Relaxed crystal structures

La7Cu16AuO32 (P1), relaxed in r2SCAN+U:
{"group": "P1", "cell": {"a": 8.165, "b": 8.343, "c": 9.808, "alpha": 89.85, "beta": 89.97, "gamma": 88.94}, "sites": [["La", "1a", 0, 0, 0], ["La", "1a", 0.0001, 0.4992, 0.502], ["La", "1a", 0.255, 0.2536, 0.2462], ["La", "1a", 0.2556, 0.7425, 0.7584], ["La", "1a", 0.4976, 0.9987, 0.5047], ["La", "1a", 0.7375, 0.2588, 0.7613], ["La", "1a", 0.7511, 0.7481, 0.2572], ["Cu", "1a", 0.119, 0.628, 0.1211], ["Cu", "1a", 0.12, 0.1249, 0.6282], ["Cu", "1a", 0.1229, 0.3767, 0.8733], ["Cu", "1a", 0.1275, 0.8765, 0.3785], ["Cu", "1a", 0.37, 0.3741, 0.622], ["Cu", "1a", 0.3755, 0.1366, 0.8748], ["Cu", "1a", 0.3762, 0.8663, 0.1268], ["Cu", "1a", 0.3774, 0.6246, 0.3739], ["Cu", "1a", 0.6225, 0.8679, 0.8766], ["Cu", "1a", 0.6266, 0.6267, 0.6293], ["Cu", "1a", 0.6289, 0.136, 0.1279], ["Cu", "1a", 0.6288, 0.3706, 0.3889], ["Cu", "1a", 0.8618, 0.6282, 0.8826], ["Cu", "1a", 0.8764, 0.1226, 0.3793], ["Cu", "1a", 0.8755, 0.3748, 0.1342], ["Cu", "1a", 0.8756, 0.877, 0.6304], ["Au", "1a", 0.5105, 0.5029, 0.0425], ["O", "1a", 0.0394, 0.18, 0.7988], ["O", "1a", 0.0543, 0.6775, 0.2992], ["O", "1a", 0.0561, 0.2865, 0.0462], ["O", "1a", 0.0645, 0.7874, 0.5561], ["O", "1a", 0.1789, 0.5778, 0.9485], ["O", "1a", 0.1819, 0.4631, 0.6948], ["O", "1a", 0.193, 0.9667, 0.2002], ["O", "1a", 0.2033, 0.0748, 0.4554], ["O", "1a", 0.2959, 0.4286, 0.4457], ["O", "1a", 0.3057, 0.9396, 0.9585], ["O", "1a", 0.3088, 0.0352, 0.7036], ["O", "1a", 0.3192, 0.5434, 0.1814], ["O", "1a", 0.4359, 0.7114, 0.5533], ["O", "1a", 0.4437, 0.3259, 0.7923], ["O", "1a", 0.4569, 0.2578, 0.0468], ["O", "1a", 0.4581, 0.8185, 0.2983], ["O", "1a", 0.5445, 0.1809, 0.2998], ["O", "1a", 0.5464, 0.6804, 0.796], ["O", "1a", 0.5545, 0.749, 0.0496], ["O", "1a", 0.5604, 0.2809, 0.5585], ["O", "1a", 0.6863, 0.9678, 0.7041], ["O", "1a", 0.6985, 0.064, 0.959], ["O", "1a", 0.7073, 0.5704, 0.4616], ["O", "1a", 0.709, 0.4618, 0.2278], ["O", "1a", 0.7545, 0.4426, 0.9735], ["O", "1a", 0.7942, 0.9275, 0.4578], ["O", "1a", 0.8116, 0.0354, 0.2015], ["O", "1a", 0.8148, 0.5358, 0.706], ["O", "1a", 0.9261, 0.7169, 0.0581], ["O", "1a", 0.9297, 0.2138, 0.5563], ["O", "1a", 0.954, 0.8222, 0.8018], ["O", "1a", 0.9695, 0.312, 0.2985]]}

La7AgCu16O32 (P2), relaxed in r2SCAN+U:
{"group": "P2", "cell": {"a": 8.21, "b": 9.681, "c": 8.411, "beta": 89.54}, "sites": [["Ag", "1a", 0, 0.3644, 0], ["La", "1d", 0.5, 0.3737, 0.5], ["La", "1c", 0.5, 0.8754, 0], ["La", "1b", 0, 0.8774, 0.5], ["La", "2e", 0.2444, 0.6173, 0.758], ["La", "2e", 0.2462, 0.1306, 0.2431], ["Cu", "2e", 0.1246, 0.0002, 0.871], ["Cu", "2e", 0.624, -0.0013, 0.3789], ["Cu", "2e", 0.6274, 0.497, 0.8774], ["Cu", "2e", 0.1288, 0.503, 0.3744], ["Cu", "2e", 0.3749, 0.2475, 0.8717], ["Cu", "2e", 0.877, 0.2529, 0.3782], ["Cu", "2e", 0.872, 0.7511, 0.8738], ["Cu", "2e", 0.3776, 0.7477, 0.3729], ["O", "2e", 0.1832, 0.1764, 0.9531], ["O", "2e", 0.6874, 0.1759, 0.4662], ["O", "2e", 0.6852, 0.6766, 0.9631], ["O", "2e", 0.1866, 0.675, 0.46], ["O", "2e", 0.0618, 0.8234, 0.7868], ["O", "2e", 0.5675, 0.8198, 0.2888], ["O", "2e", 0.5626, 0.3225, 0.7865], ["O", "2e", 0.0663, 0.3323, 0.2946], ["O", "2e", 0.295, 0.4182, 0.9278], ["O", "2e", 0.795, 0.4267, 0.4379], ["O", "2e", 0.7962, 0.9258, 0.9363], ["O", "2e", 0.295, 0.9219, 0.4238], ["O", "2e", 0.9459, 0.5762, 0.8159], ["O", "2e", 0.457, 0.5751, 0.3185], ["O", "2e", 0.4559, 0.0747, 0.8188], ["O", "2e", 0.9579, 0.0782, 0.3195]]}

RbLa7Cu16O32 (P2), relaxed in r2SCAN+U:
{"group": "P2", "cell": {"a": 8.3, "b": 9.675, "c": 8.506, "beta": 89.46}, "sites": [["Rb", "1a", 0, 0.3738, 0], ["La", "1d", 0.5, 0.3732, 0.5], ["La", "1c", 0.5, 0.8768, 0], ["La", "1b", 0, 0.8774, 0.5], ["La", "2e", 0.2504, 0.6211, 0.7617], ["La", "2e", 0.2431, 0.1264, 0.2463], ["Cu", "2e", 0.1326, 0.0003, 0.8718], ["Cu", "2e", 0.6228, -0.0022, 0.3771], ["Cu", "2e", 0.6228, 0.4957, 0.8752], ["Cu", "2e", 0.1297, 0.5036, 0.3882], ["Cu", "2e", 0.3917, 0.2455, 0.8695], ["Cu", "2e", 0.8748, 0.2545, 0.3818], ["Cu", "2e", 0.8722, 0.7512, 0.8634], ["Cu", "2e", 0.3769, 0.7473, 0.3756], ["O", "2e", 0.2162, 0.1656, 0.9629], ["O", "2e", 0.6869, 0.1767, 0.4596], ["O", "2e", 0.6901, 0.6744, 0.9578], ["O", "2e", 0.1909, 0.6743, 0.4682], ["O", "2e", 0.0609, 0.8269, 0.7817], ["O", "2e", 0.5634, 0.8192, 0.2878], ["O", "2e", 0.574, 0.3201, 0.777], ["O", "2e", 0.0712, 0.3289, 0.3198], ["O", "2e", 0.3251, 0.4221, 0.9211], ["O", "2e", 0.7904, 0.4279, 0.4291], ["O", "2e", 0.7956, 0.9196, 0.9337], ["O", "2e", 0.2932, 0.921, 0.4289], ["O", "2e", 0.951, 0.5825, 0.7893], ["O", "2e", 0.4542, 0.575, 0.3211], ["O", "2e", 0.4683, 0.072, 0.8127], ["O", "2e", 0.9516, 0.0828, 0.3197]]}

La7Cu16ZrO32 (P1), relaxed in r2SCAN+U:
{"group": "P1", "cell": {"a": 8.106, "b": 9.74, "c": 8.369, "alpha": 89.82, "beta": 89.27, "gamma": 90.16}, "sites": [["Zr", "1a", 0.0031, 0.3699, 0.9999], ["La", "1a", 0.5004, 0.3749, 0.5016], ["La", "1a", 0.4997, 0.8761, -0.0029], ["La", "1a", 0.0007, 0.8756, 0.5009], ["La", "1a", 0.2457, 0.62, 0.7508], ["La", "1a", 0.7531, 0.6213, 0.2504], ["La", "1a", 0.2537, 0.1272, 0.2425], ["La", "1a", 0.7449, 0.127, 0.7545], ["Cu", "1a", 0.1161, 0.0013, 0.8781], ["Cu", "1a", 0.8819, 0.0002, 0.1243], ["Cu", "1a", 0.6283, 0, 0.375], ["Cu", "1a", 0.3732, -0.0015, 0.6245], ["Cu", "1a", 0.6329, 0.4992, 0.874], ["Cu", "1a", 0.3681, 0.5013, 0.123], ["Cu", "1a", 0.122, 0.4978, 0.3636], ["Cu", "1a", 0.878, 0.4969, 0.6365], ["Cu", "1a", 0.3606, 0.2519, 0.8779], ["Cu", "1a", 0.6406, 0.253, 0.1202], ["Cu", "1a", 0.8776, 0.2496, 0.3699], ["Cu", "1a", 0.1244, 0.2494, 0.6307], ["Cu", "1a", 0.8756, 0.7466, 0.8812], ["Cu", "1a", 0.1236, 0.7474, 0.1201], ["Cu", "1a", 0.3756, 0.7493, 0.3725], ["Cu", "1a", 0.6245, 0.748, 0.6253], ["O", "1a", 0.1532, 0.184, 0.9708], ["O", "1a", 0.8356, 0.1848, 0.0357], ["O", "1a", 0.6918, 0.1766, 0.4667], ["O", "1a", 0.3085, 0.176, 0.5318], ["O", "1a", 0.6832, 0.6763, 0.9667], ["O", "1a", 0.3157, 0.679, 0.0344], ["O", "1a", 0.183, 0.6738, 0.4565], ["O", "1a", 0.8178, 0.6728, 0.5421], ["O", "1a", 0.0646, 0.8191, 0.7885], ["O", "1a", 0.9351, 0.8195, 0.2136], ["O", "1a", 0.5668, 0.8234, 0.2861], ["O", "1a", 0.4327, 0.8196, 0.7099], ["O", "1a", 0.563, 0.327, 0.7865], ["O", "1a", 0.4475, 0.327, 0.2051], ["O", "1a", 0.0553, 0.3267, 0.2564], ["O", "1a", 0.9476, 0.3266, 0.7446], ["O", "1a", 0.2537, 0.424, 0.9406], ["O", "1a", 0.7405, 0.4196, 0.0614], ["O", "1a", 0.8039, 0.4203, 0.4358], ["O", "1a", 0.1985, 0.4205, 0.5635], ["O", "1a", 0.7986, 0.9228, 0.9282], ["O", "1a", 0.202, 0.9233, 0.0733], ["O", "1a", 0.2968, 0.9227, 0.4249], ["O", "1a", 0.705, 0.922, 0.5731], ["O", "1a", 0.9528, 0.568, 0.839], ["O", "1a", 0.0436, 0.5688, 0.1619], ["O", "1a", 0.4561, 0.5765, 0.3188], ["O", "1a", 0.543, 0.5763, 0.6803], ["O", "1a", 0.4481, 0.0732, 0.8237], ["O", "1a", 0.557, 0.0803, 0.1747], ["O", "1a", 0.9591, 0.0773, 0.3212], ["O", "1a", 0.0414, 0.0772, 0.6795]]}

La7Cu16TaO32 (P2), relaxed in r2SCAN+U:
{"group": "P2", "cell": {"a": 8.125, "b": 9.748, "c": 8.291, "beta": 89.78}, "sites": [["Ta", "1a", 0, 0.3684, 0], ["La", "1d", 0.5, 0.3732, 0.5], ["La", "1c", 0.5, 0.875, 0], ["La", "1b", 0, 0.8768, 0.5], ["La", "2e", 0.2431, 0.6186, 0.7453], ["La", "2e", 0.2536, 0.1279, 0.2442], ["Cu", "2e", 0.113, -0.0005, 0.8765], ["Cu", "2e", 0.6262, -0.0008, 0.3762], ["Cu", "2e", 0.6333, 0.5009, 0.8767], ["Cu", "2e", 0.1241, 0.4968, 0.3582], ["Cu", "2e", 0.3547, 0.2536, 0.8788], ["Cu", "2e", 0.878, 0.2473, 0.3696], ["Cu", "2e", 0.8754, 0.7456, 0.8845], ["Cu", "2e", 0.3773, 0.7496, 0.3725], ["O", "2e", 0.1504, 0.1882, 0.9646], ["O", "2e", 0.6844, 0.1715, 0.4676], ["O", "2e", 0.6823, 0.6767, 0.9688], ["O", "2e", 0.1824, 0.6749, 0.4501], ["O", "2e", 0.0648, 0.8158, 0.7919], ["O", "2e", 0.5706, 0.8237, 0.2902], ["O", "2e", 0.5549, 0.328, 0.7973], ["O", "2e", 0.0559, 0.3294, 0.2371], ["O", "2e", 0.24, 0.4211, 0.9428], ["O", "2e", 0.7995, 0.4215, 0.4417], ["O", "2e", 0.7957, 0.9238, 0.9273], ["O", "2e", 0.2981, 0.9229, 0.4273], ["O", "2e", 0.9554, 0.5655, 0.8454], ["O", "2e", 0.4606, 0.5775, 0.3166], ["O", "2e", 0.4412, 0.0768, 0.8234], ["O", "2e", 0.9689, 0.0724, 0.3207]]}

La7Cu16SnO32 (P1), relaxed in HSE06:
{"group": "P1", "cell": {"a": 8.056, "b": 9.758, "c": 8.395, "alpha": 89.69, "beta": 88.78, "gamma": 90.3}, "sites": [["Sn", "1a", 0.0026, 0.3506, -0.0006], ["La", "1a", 0.5004, 0.3766, 0.5027], ["La", "1a", 0.499, 0.8752, 0.9962], ["La", "1a", 0.0005, 0.8748, 0.5013], ["La", "1a", 0.2424, 0.6197, 0.7548], ["La", "1a", 0.7546, 0.6217, 0.2468], ["La", "1a", 0.2554, 0.1259, 0.2446], ["La", "1a", 0.7421, 0.1253, 0.7515], ["Cu", "1a", 0.1161, -0.0011, 0.8772], ["Cu", "1a", 0.8815, -0.0021, 0.1254], ["Cu", "1a", 0.6283, -0.0002, 0.3739], ["Cu", "1a", 0.3733, 0.9976, 0.6253], ["Cu", "1a", 0.6385, 0.4987, 0.872], ["Cu", "1a", 0.3619, 0.5014, 0.1244], ["Cu", "1a", 0.1212, 0.5003, 0.3668], ["Cu", "1a", 0.8779, 0.4987, 0.6335], ["Cu", "1a", 0.3608, 0.2508, 0.8798], ["Cu", "1a", 0.6417, 0.252, 0.118], ["Cu", "1a", 0.8773, 0.2501, 0.3682], ["Cu", "1a", 0.1245, 0.2496, 0.6324], ["Cu", "1a", 0.8728, 0.7489, 0.8771], ["Cu", "1a", 0.125, 0.7505, 0.125], ["Cu", "1a", 0.3761, 0.7494, 0.3737], ["Cu", "1a", 0.6228, 0.7474, 0.6238], ["O", "1a", 0.1575, 0.1763, 0.9736], ["O", "1a", 0.8296, 0.1777, 0.0344], ["O", "1a", 0.6927, 0.1775, 0.4662], ["O", "1a", 0.3066, 0.1774, 0.5317], ["O", "1a", 0.6837, 0.6761, 0.9667], ["O", "1a", 0.3128, 0.6794, 0.0347], ["O", "1a", 0.1865, 0.675, 0.4634], ["O", "1a", 0.8127, 0.6736, 0.5357], ["O", "1a", 0.0624, 0.8197, 0.7855], ["O", "1a", 0.9369, 0.821, 0.2172], ["O", "1a", 0.5652, 0.8234, 0.2838], ["O", "1a", 0.4335, 0.8178, 0.7114], ["O", "1a", 0.563, 0.3278, 0.7867], ["O", "1a", 0.4523, 0.3286, 0.2034], ["O", "1a", 0.054, 0.3275, 0.2527], ["O", "1a", 0.9486, 0.3266, 0.7481], ["O", "1a", 0.2426, 0.4217, 0.9449], ["O", "1a", 0.7523, 0.4142, 0.0582], ["O", "1a", 0.8053, 0.4188, 0.4337], ["O", "1a", 0.1972, 0.419, 0.5656], ["O", "1a", 0.798, 0.9219, 0.9286], ["O", "1a", 0.2033, 0.9229, 0.0737], ["O", "1a", 0.2984, 0.9215, 0.4251], ["O", "1a", 0.7028, 0.92, 0.572], ["O", "1a", 0.947, 0.5772, 0.8292], ["O", "1a", 0.0463, 0.5795, 0.1733], ["O", "1a", 0.454, 0.5777, 0.3191], ["O", "1a", 0.5432, 0.5771, 0.6796], ["O", "1a", 0.4506, 0.0723, 0.8225], ["O", "1a", 0.5558, 0.0829, 0.1743], ["O", "1a", 0.9582, 0.0796, 0.3212], ["O", "1a", 0.0414, 0.0791, 0.6792]]}

La7Cu16InO32 (P2), relaxed in HSE06:
{"group": "P2", "cell": {"a": 8.085, "b": 9.697, "c": 8.421, "beta": 88.76}, "sites": [["In", "1a", 0, 0.3687, 0], ["La", "1d", 0.5, 0.3759, 0.5], ["La", "1c", 0.5, 0.875, 0], ["La", "1b", 0, 0.8749, 0.5], ["La", "2e", 0.245, 0.6206, 0.752], ["La", "2e", 0.2513, 0.1271, 0.2455], ["Cu", "2e", 0.1203, -0.0011, 0.8752], ["Cu", "2e", 0.6272, 0.0002, 0.3754], ["Cu", "2e", 0.6307, 0.4991, 0.8762], ["Cu", "2e", 0.1229, 0.4985, 0.3671], ["Cu", "2e", 0.362, 0.2508, 0.8786], ["Cu", "2e", 0.877, 0.2503, 0.3706], ["Cu", "2e", 0.8743, 0.7481, 0.8779], ["Cu", "2e", 0.3762, 0.7492, 0.3738], ["O", "2e", 0.173, 0.1791, 0.9645], ["O", "2e", 0.6918, 0.1778, 0.4679], ["O", "2e", 0.6856, 0.6768, 0.9671], ["O", "2e", 0.1869, 0.6753, 0.4616], ["O", "2e", 0.0619, 0.8195, 0.7853], ["O", "2e", 0.565, 0.8223, 0.2852], ["O", "2e", 0.5521, 0.3251, 0.7912], ["O", "2e", 0.0568, 0.3257, 0.2649], ["O", "2e", 0.269, 0.4171, 0.9363], ["O", "2e", 0.8019, 0.4205, 0.4327], ["O", "2e", 0.7971, 0.9221, 0.9279], ["O", "2e", 0.2979, 0.9217, 0.426], ["O", "2e", 0.9511, 0.5743, 0.8313], ["O", "2e", 0.4549, 0.5772, 0.3195], ["O", "2e", 0.4455, 0.0802, 0.8243], ["O", "2e", 0.9572, 0.0783, 0.3216]]}

PbLa7Cu16O32 (P1), relaxed in HSE06:
{"group": "P1", "cell": {"a": 8.093, "b": 9.741, "c": 8.423, "alpha": 89.67, "beta": 88.9, "gamma": 90.22}, "sites": [["Pb", "1a", 0.0027, 0.365, -0.0008], ["La", "1a", 0.5005, 0.3755, 0.5029], ["La", "1a", 0.4992, 0.8759, 0.9962], ["La", "1a", 0.0007, 0.8757, 0.5011], ["La", "1a", 0.2454, 0.6218, 0.7517], ["La", "1a", 0.753, 0.6233, 0.2494], ["La", "1a", 0.2535, 0.1259, 0.2451], ["La", "1a", 0.7438, 0.1254, 0.7516], ["Cu", "1a", 0.1167, -0.0004, 0.8767], ["Cu", "1a", 0.8803, 0.9983, 0.1258], ["Cu", "1a", 0.6273, 0, 0.3742], ["Cu", "1a", 0.3748, 0.9973, 0.6248], ["Cu", "1a", 0.6349, 0.499, 0.8721], ["Cu", "1a", 0.3664, 0.5026, 0.1248], ["Cu", "1a", 0.1225, 0.4998, 0.3686], ["Cu", "1a", 0.8773, 0.4982, 0.6316], ["Cu", "1a", 0.3643, 0.2502, 0.8786], ["Cu", "1a", 0.6366, 0.2511, 0.12], ["Cu", "1a", 0.8766, 0.25, 0.3708], ["Cu", "1a", 0.1254, 0.2495, 0.6295], ["Cu", "1a", 0.8736, 0.748, 0.8782], ["Cu", "1a", 0.125, 0.7498, 0.1235], ["Cu", "1a", 0.3758, 0.7499, 0.3733], ["Cu", "1a", 0.6241, 0.7479, 0.624], ["O", "1a", 0.1619, 0.1769, 0.9723], ["O", "1a", 0.8231, 0.1772, 0.036], ["O", "1a", 0.6914, 0.1774, 0.4656], ["O", "1a", 0.3084, 0.1771, 0.5321], ["O", "1a", 0.6849, 0.6761, 0.967], ["O", "1a", 0.3129, 0.68, 0.0343], ["O", "1a", 0.1865, 0.6758, 0.4617], ["O", "1a", 0.8137, 0.6745, 0.5371], ["O", "1a", 0.0615, 0.8193, 0.7859], ["O", "1a", 0.9381, 0.8204, 0.2166], ["O", "1a", 0.5643, 0.8235, 0.2843], ["O", "1a", 0.4352, 0.818, 0.711], ["O", "1a", 0.5657, 0.327, 0.785], ["O", "1a", 0.4486, 0.3275, 0.2061], ["O", "1a", 0.0574, 0.3262, 0.2661], ["O", "1a", 0.9454, 0.3253, 0.7346], ["O", "1a", 0.2589, 0.4242, 0.9402], ["O", "1a", 0.7374, 0.4164, 0.063], ["O", "1a", 0.8028, 0.4198, 0.4321], ["O", "1a", 0.1998, 0.42, 0.5673], ["O", "1a", 0.7986, 0.921, 0.9291], ["O", "1a", 0.2024, 0.9224, 0.0728], ["O", "1a", 0.2979, 0.9215, 0.4252], ["O", "1a", 0.7035, 0.9202, 0.5716], ["O", "1a", 0.9488, 0.5746, 0.8299], ["O", "1a", 0.0462, 0.5767, 0.1718], ["O", "1a", 0.4546, 0.5783, 0.3197], ["O", "1a", 0.5443, 0.5776, 0.6789], ["O", "1a", 0.4524, 0.0717, 0.8213], ["O", "1a", 0.5527, 0.0817, 0.1752], ["O", "1a", 0.9566, 0.0791, 0.3218], ["O", "1a", 0.0431, 0.0786, 0.6782]]}

PbLa7Cu16O32 (P1), relaxed in r2SCAN+U:
{"group": "P1", "cell": {"a": 8.121, "b": 9.78, "c": 8.394, "alpha": 89.87, "beta": 89.32, "gamma": 90.12}, "sites": [["Pb", "1a", 0.001, 0.3719, 1.0002], ["La", "1a", 0.5014, 0.3749, 0.499], ["La", "1a", 0.5008, 0.8752, 0.9999], ["La", "1a", -0.0003, 0.8772, 0.4972], ["La", "1a", 0.2459, 0.6234, 0.7458], ["La", "1a", 0.7536, 0.622, 0.2537], ["La", "1a", 0.2514, 0.1255, 0.2457], ["La", "1a", 0.7458, 0.1254, 0.7503], ["Cu", "1a", 0.119, 0.9988, 0.8738], ["Cu", "1a", 0.8823, 0.9978, 0.1259], ["Cu", "1a", 0.6243, 0.0013, 0.3767], ["Cu", "1a", 0.3718, 1.0009, 0.6239], ["Cu", "1a", 0.629, 0.5006, 0.8748], ["Cu", "1a", 0.3713, 0.5004, 0.1219], ["Cu", "1a", 0.1242, 0.4982, 0.362], ["Cu", "1a", 0.8748, 0.5005, 0.6323], ["Cu", "1a", 0.3631, 0.2511, 0.8766], ["Cu", "1a", 0.6385, 0.2509, 0.1213], ["Cu", "1a", 0.875, 0.2495, 0.371], ["Cu", "1a", 0.1212, 0.2503, 0.6274], ["Cu", "1a", 0.8742, 0.7485, 0.8789], ["Cu", "1a", 0.1264, 0.7484, 0.1183], ["Cu", "1a", 0.3759, 0.7495, 0.372], ["Cu", "1a", 0.6232, 0.7508, 0.6276], ["O", "1a", 0.1722, 0.1788, 0.9611], ["O", "1a", 0.8287, 0.178, 0.0362], ["O", "1a", 0.6779, 0.1751, 0.4723], ["O", "1a", 0.3064, 0.1768, 0.5323], ["O", "1a", 0.6842, 0.6761, 0.9668], ["O", "1a", 0.3164, 0.6762, 0.0299], ["O", "1a", 0.1846, 0.6744, 0.4571], ["O", "1a", 0.8147, 0.6786, 0.5431], ["O", "1a", 0.0627, 0.8203, 0.7861], ["O", "1a", 0.9376, 0.8176, 0.2107], ["O", "1a", 0.5663, 0.8239, 0.2858], ["O", "1a", 0.4323, 0.8248, 0.7146], ["O", "1a", 0.5548, 0.326, 0.7924], ["O", "1a", 0.4471, 0.3264, 0.2052], ["O", "1a", 0.0654, 0.3285, 0.2554], ["O", "1a", 0.9405, 0.3271, 0.7346], ["O", "1a", 0.2717, 0.4195, 0.9327], ["O", "1a", 0.7309, 0.4191, 0.0624], ["O", "1a", 0.7958, 0.4272, 0.4344], ["O", "1a", 0.1972, 0.421, 0.5631], ["O", "1a", 0.7967, 0.9229, 0.9283], ["O", "1a", 0.2055, 0.9232, 0.0696], ["O", "1a", 0.2979, 0.922, 0.4261], ["O", "1a", 0.7025, 0.9225, 0.5734], ["O", "1a", 0.9531, 0.5737, 0.8312], ["O", "1a", 0.0471, 0.5747, 0.1651], ["O", "1a", 0.4553, 0.5773, 0.3168], ["O", "1a", 0.5416, 0.5775, 0.6812], ["O", "1a", 0.4455, 0.08, 0.8229], ["O", "1a", 0.554, 0.0798, 0.1754], ["O", "1a", 0.9645, 0.0722, 0.3211], ["O", "1a", 0.0397, 0.0779, 0.6786]]}
